Relaxed structures: HgInPTe

Biaxial strain was applied to HgInPTe in the (10-10) plane. Positive strain is tensile. Indices refer to the conventional cell of the ordered crystal (R3m). The atoms and the rest of the lattice relaxed, so that the only stress is the imposed one.

HgInPTe (R3m), relaxed in HSE12s (our DFT code):
{"group": "R3m", "cell": {"a": 4.34, "c": 21.988}, "sites": [["Hg", "3a", 0, 0, 0.9961], ["In", "3a", 0, 0, 0.5169], ["P", "3a", 0, 0, 0.8828], ["Te", "3a", 0, 0, 0.3881]]}

HgInPTe (R3m), relaxed in LDA (CP2K):
{"group": "R3m", "cell": {"a": 4.298, "c": 21.734}, "sites": [["Hg", "3a", 0, 0, 0.996], ["In", "3a", 0, 0, 0.5172], ["P", "3a", 0, 0, 0.8829], ["Te", "3a", 0, 0, 0.3878]]}

HgInPTe (R3m), -1.5% biaxial strain in the (10-10) plane, relaxed in r2SCAN (our DFT code):
{"group": "Cm", "cell": {"a": 7.629, "b": 4.28, "c": 7.713, "beta": 109.96}, "sites": [["Hg", "2a", 0.0004, 0, 0.0123], ["In", "2a", 0.4836, 0, 0.4474], ["P", "2a", 0.1205, 0, 0.3528], ["Te", "2a", 0.1117, 0.5, 0.8357]]}

HgInPTe (R3m), -1.5% biaxial strain in the (10-10) plane, relaxed in PBEsol (our DFT code):
{"group": "Cm", "cell": {"a": 7.592, "b": 4.256, "c": 7.652, "beta": 110.06}, "sites": [["Hg", "2a", 0.0001, 0, 0.9891], ["In", "2a", 0.0166, 0.5, 0.5528], ["P", "2a", 0.3795, 0.5, 0.6473], ["Te", "2a", 0.3877, 0, 0.1625]]}

HgInPTe (R3m), -1.5% biaxial strain in the (10-10) plane, relaxed in HSE12s (our DFT code):
{"group": "Cm", "cell": {"a": 7.617, "b": 4.275, "c": 7.679, "beta": 109.96}, "sites": [["Hg", "2a", 0.4996, 0.5, 0.9897], ["In", "2a", 0.0169, 0.5, 0.5521], ["P", "2a", 0.38, 0.5, 0.6466], ["Te", "2a", 0.3874, 0, 0.1634]]}

HgInPTe (R3m), -1.5% biaxial strain in the (10-10) plane, relaxed in HSE06 (our DFT code):
{"group": "Cm", "cell": {"a": 7.626, "b": 4.28, "c": 7.687, "beta": 109.97}, "sites": [["Hg", "2a", 0.4996, 0.5, 0.9895], ["In", "2a", 0.0169, 0.5, 0.5522], ["P", "2a", 0.38, 0.5, 0.6468], ["Te", "2a", 0.3874, 0, 0.1632]]}

HgInPTe (R3m), -1.5% biaxial strain in the (10-10) plane, relaxed in LDA (CP2K):
{"group": "Cm", "cell": {"a": 7.556, "b": 4.233, "c": 7.596, "beta": 110.08}, "sites": [["Hg", "2a", 0.0001, 0, 0.0107], ["In", "2a", 0.4828, 0, 0.4467], ["P", "2a", 0.1204, 0, 0.3533], ["Te", "2a", 0.1127, 0.5, 0.8376]]}

HgInPTe (R3m), +1.5% biaxial strain in the (10-10) plane, relaxed in r2SCAN (our DFT code):
{"group": "Cm", "cell": {"a": 7.429, "b": 4.41, "c": 7.845, "beta": 107.74}, "sites": [["Hg", "2a", 0.0074, 0, 0.0151], ["In", "2a", 0.4834, 0, 0.4502], ["P", "2a", 0.1148, 0, 0.3494], ["Te", "2a", 0.1105, 0.5, 0.8337]]}

HgInPTe (R3m), +1.5% biaxial strain in the (10-10) plane, relaxed in PBEsol (our DFT code):
{"group": "Cm", "cell": {"a": 7.382, "b": 4.385, "c": 7.777, "beta": 107.76}, "sites": [["Hg", "2a", 0.4931, 0.5, 0.9865], ["In", "2a", 0.0165, 0.5, 0.5498], ["P", "2a", 0.3854, 0.5, 0.6511], ["Te", "2a", 0.3889, 0, 0.1643]]}

HgInPTe (R3m), +1.5% biaxial strain in the (10-10) plane, relaxed in HSE12s (our DFT code):
{"group": "Cm", "cell": {"a": 7.427, "b": 4.405, "c": 7.816, "beta": 107.86}, "sites": [["Hg", "2a", 0.4935, 0.5, 0.9872], ["In", "2a", 0.0164, 0.5, 0.5495], ["P", "2a", 0.3847, 0.5, 0.6498], ["Te", "2a", 0.3893, 0, 0.1652]]}

HgInPTe (R3m), +1.5% biaxial strain in the (10-10) plane, relaxed in HSE06 (our DFT code):
{"group": "Cm", "cell": {"a": 7.434, "b": 4.41, "c": 7.822, "beta": 107.86}, "sites": [["Hg", "2a", 0.0065, 0, 0.0131], ["In", "2a", 0.4836, 0, 0.4504], ["P", "2a", 0.1152, 0, 0.3499], ["Te", "2a", 0.1107, 0.5, 0.8349]]}

HgInPTe (R3m), +1.5% biaxial strain in the (10-10) plane, relaxed in LDA (CP2K):
{"group": "Cm", "cell": {"a": 7.342, "b": 4.362, "c": 7.723, "beta": 107.81}, "sites": [["Hg", "2a", 0.4934, 0.5, 0.9868], ["In", "2a", 0.0164, 0.5, 0.5502], ["P", "2a", 0.3851, 0.5, 0.6506], ["Te", "2a", 0.389, 0, 0.1642]]}

HgInPTe (R3m), +3% biaxial strain in the (10-10) plane, relaxed in r2SCAN (our DFT code):
{"group": "Cm", "cell": {"a": 7.339, "b": 4.476, "c": 7.916, "beta": 106.74}, "sites": [["Hg", "2a", 0.4906, 0.5, 0.9838], ["In", "2a", 0.0157, 0.5, 0.5489], ["P", "2a", 0.3867, 0.5, 0.6519], ["Te", "2a", 0.3909, 0, 0.1671]]}

HgInPTe (R3m), +3% biaxial strain in the (10-10) plane, relaxed in PBEsol (our DFT code):
{"group": "Cm", "cell": {"a": 7.286, "b": 4.45, "c": 7.845, "beta": 106.66}, "sites": [["Hg", "2a", 0.4909, 0.5, 0.9853], ["In", "2a", 0.0157, 0.5, 0.5489], ["P", "2a", 0.3871, 0.5, 0.6526], ["Te", "2a", 0.3902, 0, 0.1649]]}

HgInPTe (R3m), +3% biaxial strain in the (10-10) plane, relaxed in HSE12s (our DFT code):
{"group": "Cm", "cell": {"a": 7.342, "b": 4.47, "c": 7.889, "beta": 106.91}, "sites": [["Hg", "2a", 0.0086, 0, 0.0138], ["In", "2a", 0.4844, 0, 0.4515], ["P", "2a", 0.1138, 0, 0.3489], ["Te", "2a", 0.1094, 0.5, 0.8341]]}

HgInPTe (R3m), +3% biaxial strain in the (10-10) plane, relaxed in HSE06 (our DFT code):
{"group": "Cm", "cell": {"a": 7.348, "b": 4.476, "c": 7.895, "beta": 106.9}, "sites": [["Hg", "2a", 0.0086, 0, 0.0141], ["In", "2a", 0.4844, 0, 0.4514], ["P", "2a", 0.1137, 0, 0.3485], ["Te", "2a", 0.1094, 0.5, 0.8343]]}

HgInPTe (R3m), +3% biaxial strain in the (10-10) plane, relaxed in LDA (CP2K):
{"group": "Cm", "cell": {"a": 7.245, "b": 4.427, "c": 7.791, "beta": 106.77}, "sites": [["Hg", "2a", 0.4913, 0.5, 0.9856], ["In", "2a", 0.0153, 0.5, 0.5492], ["P", "2a", 0.3868, 0.5, 0.6521], ["Te", "2a", 0.3905, 0, 0.1647]]}

HgInPTe (R3m), +3% biaxial strain in the (10-10) plane, other dimensions held, relaxed in r2SCAN (our DFT code):
{"group": "Cm", "cell": {"a": 7.526, "b": 4.476, "c": 7.987, "beta": 108.31}, "sites": [["Hg", "2a", 0.0055, 0, 0.0149], ["In", "2a", 0.4857, 0, 0.4505], ["P", "2a", 0.1162, 0, 0.3485], ["Te", "2a", 0.1087, 0.5, 0.8344]]}

HgInPTe (R3m), +3% biaxial strain in the (10-10) plane, other dimensions held, relaxed in PBEsol (our DFT code):
{"group": "Cm", "cell": {"a": 7.483, "b": 4.45, "c": 7.92, "beta": 108.36}, "sites": [["Hg", "2a", 0.0052, 0, 0.0133], ["In", "2a", 0.4857, 0, 0.4504], ["P", "2a", 0.1158, 0, 0.3478], ["Te", "2a", 0.1093, 0.5, 0.8368]]}

HgInPTe (R3m), +3% biaxial strain in the (10-10) plane, other dimensions held, relaxed in HSE12s (our DFT code):
{"group": "Cm", "cell": {"a": 7.517, "b": 4.47, "c": 7.954, "beta": 108.36}, "sites": [["Hg", "2a", 0.0052, 0, 0.0126], ["In", "2a", 0.4855, 0, 0.4509], ["P", "2a", 0.1162, 0, 0.3493], ["Te", "2a", 0.1093, 0.5, 0.8355]]}

HgInPTe (R3m), +3% biaxial strain in the (10-10) plane, other dimensions held, relaxed in HSE06 (our DFT code):
{"group": "Cm", "cell": {"a": 7.526, "b": 4.476, "c": 7.961, "beta": 108.37}, "sites": [["Hg", "2a", 0.0051, 0, 0.0129], ["In", "2a", 0.4855, 0, 0.4508], ["P", "2a", 0.1162, 0, 0.3489], ["Te", "2a", 0.1093, 0.5, 0.8357]]}

HgInPTe (R3m), +3% biaxial strain in the (10-10) plane, other dimensions held, relaxed in LDA (CP2K):
{"group": "Cm", "cell": {"a": 7.444, "b": 4.427, "c": 7.863, "beta": 108.39}, "sites": [["Hg", "2a", 0.0053, 0, 0.0129], ["In", "2a", 0.4855, 0, 0.45], ["P", "2a", 0.1159, 0, 0.3483], ["Te", "2a", 0.1094, 0.5, 0.8371]]}
